Relaxed surfaces of Mg3ZnSe4 (P-43m)

Miller indices refer to the conventional cell with roughly a = 5.9 Å. A slab's termination, or an adsorbate's site, needn't be the most stable one. Unless it was free, the lattice is the bulk crystal's, which may come from another functional.

A (100) slab with CO added as an adsorbate (1 C, 6 Mg, 1 O, 8 Se and 2 Zn atoms), relaxed in r2SCAN with the first 11 atoms held:
18
Lattice="5.8784 0 0 0 5.8784 0 0 0 26.0769" pbc="T T F"
Se 4.6 1.595 7.456
Se 1.279 4.284 7.456
Mg 2.939 0 8.199
Zn 0 0 8.736
Mg 2.939 2.939 8.83
Se 1.55 1.317 10.31
Se 4.329 4.561 10.31
Mg 0 2.939 11.546
Mg 2.939 0 12.031
Se 4.561 1.55 13.267
Se 1.317 4.329 13.267
Zn 5.85 0.082 14.715
Mg 3.015 2.92 14.698
Se 1.574 1.292 16.143
Se 4.222 4.687 16.13
Mg 0.358 3.383 16.404
C 1.509 4.492 18.112
O 1.901 4.881 19.091

A (100) slab with CO added as an adsorbate (1 C, 6 Mg, 1 O, 8 Se and 2 Zn atoms), relaxed in r2SCAN with the first 11 atoms held:
18
Lattice="5.8784 0 0 0 5.8784 0 0 0 26.0769" pbc="T T F"
Se 4.6 1.595 7.456
Se 1.279 4.284 7.456
Mg 2.939 0 8.199
Zn 0 0 8.736
Mg 2.939 2.939 8.83
Se 1.55 1.317 10.31
Se 4.329 4.561 10.31
Mg 0 2.939 11.546
Mg 2.939 0 12.031
Se 4.561 1.55 13.267
Se 1.317 4.329 13.267
Mg 2.937 2.94 14.735
Zn -0.001 5.875 14.824
Mg 5.872 2.929 15.429
Se 1.606 1.265 16.111
Se 4.275 4.608 16.113
O 4.478 1.663 18.701
C 3.878 0.937 19.32

A (100) slab (6 Mg, 8 Se and 2 Zn atoms), relaxed in r2SCAN with the first 11 atoms held:
16
Lattice="5.8784 0 0 0 5.8784 0 0 0 26.0769" pbc="T T F"
Se 4.6 1.595 7.456
Se 1.279 4.284 7.456
Mg 2.939 0 8.199
Zn 0 0 8.736
Mg 2.939 2.939 8.83
Se 1.55 1.317 10.31
Se 4.329 4.561 10.31
Mg 0 2.939 11.546
Mg 2.939 0 12.031
Se 4.561 1.55 13.267
Se 1.317 4.329 13.267
Mg 2.939 2.938 14.744
Zn 0.002 5.877 14.836
Mg 0 2.937 15.385
Se 1.597 1.276 16.121
Se 4.283 4.6 16.12
